Relaxed surfaces of PdH3Sr4O3 (I4mm)

Miller indices refer to the conventional cell with roughly a = 3.7 Å, c = 23.5 Å. A slab's termination, or an adsorbate's site, needn't be the most stable one. Unless it was free, the lattice is the bulk crystal's, which may come from another functional.

A (001) slab (3 H, 3 O, 1 Pd and 4 Sr atoms), relaxed in r2SCAN+rVV10 with the first 3 atoms held:
11
Lattice="3.5557 0 0 0 3.5557 0 0 0 25.968" pbc="T T F"
O 1.778 1.778 12.399
Sr 0 0 12.801
O 0 0 15.255
Pd 0 0 7.788
H 1.778 0 7.842
H 0 1.778 7.842
Sr 1.778 1.778 9.806
H 0 0 10.361
Sr 1.778 1.778 15.345
O 1.778 1.778 17.755
Sr 0 0 17.998

A (001) slab (3 H, 3 O, 1 Pd and 4 Sr atoms), relaxed in r2SCAN+rVV10 with the first 4 atoms held:
11
Lattice="3.5557 0 0 0 3.5557 0 0 0 25.8112" pbc="T T F"
Sr 0 0 10.713
Pd 1.778 1.778 13.01
H 1.778 0 13.102
H 0 1.778 13.102
Sr 1.778 1.778 8.103
O 0 0 8.216
O 1.778 1.778 10.548
Sr 0 0 15.148
H 1.778 1.778 15.769
O 0 0 17.77
Sr 1.778 1.778 18.112
